Relaxed crystal structures

PrCo4Ni (P-6m2), relaxed in r2SCAN:
{"group": "P-6m2", "cell": {"a": 5.028, "c": 3.93}, "sites": [["Pr", "1a", 0, 0, 0], ["Ni", "1c", "1/3", "2/3", 0], ["Co", "1e", "2/3", "1/3", 0], ["Co", "3k", 0.4996, 0.5004, 0.5]]}

PrYFe4 (F-43m), relaxed in r2SCAN:
{"group": "F-43m", "cell": {"a": 7.441}, "sites": [["Pr", "4a", 0, 0, 0], ["Y", "4c", 0.25, 0.25, 0.25], ["Fe", "16e", 0.6246, 0.6246, 0.6246]]}

PrFeCo4 (Cmmm), relaxed in r2SCAN:
{"group": "Cmmm", "cell": {"a": 5.051, "b": 9.019, "c": 3.894}, "sites": [["Pr", "2a", 0, 0, 0], ["Fe", "2c", 0.5, 0, 0.5], ["Co", "4i", 0, 0.3314, 0], ["Co", "4f", 0.25, 0.25, 0.5]]}

PrMnCo4 (P-6m2), relaxed in r2SCAN:
{"group": "P-6m2", "cell": {"a": 5.143, "c": 3.915}, "sites": [["Pr", "1a", 0, 0, 0], ["Mn", "1c", "1/3", "2/3", 0], ["Co", "1e", "2/3", "1/3", 0], ["Co", "3k", 0.5039, 0.4961, 0.5]]}

PrMnCo4 (P63/mmc), relaxed in r2SCAN:
{"group": "P6_3/mmc", "cell": {"a": 5.146, "c": 7.83}, "sites": [["Pr", "2b", 0, 0, 0.25], ["Mn", "2c", "1/3", "2/3", 0.25], ["Co", "2d", "1/3", "2/3", 0.75], ["Co", "6g", 0.5, 0, 0]]}

PrMnCo4 (Cmmm), relaxed in r2SCAN:
{"group": "Cmmm", "cell": {"a": 4.994, "b": 9.359, "c": 3.929}, "sites": [["Pr", "2a", 0, 0, 0], ["Mn", "2c", 0.5, 0, 0.5], ["Co", "4i", 0, 0.3015, 0], ["Co", "4f", 0.25, 0.25, 0.5]]}

PrMnCo4 (F-43m), relaxed in r2SCAN:
{"group": "F-43m", "cell": {"a": 7.061}, "sites": [["Pr", "4a", 0, 0, 0], ["Mn", "4c", 0.25, 0.25, 0.25], ["Co", "16e", 0.624, 0.624, 0.624]]}
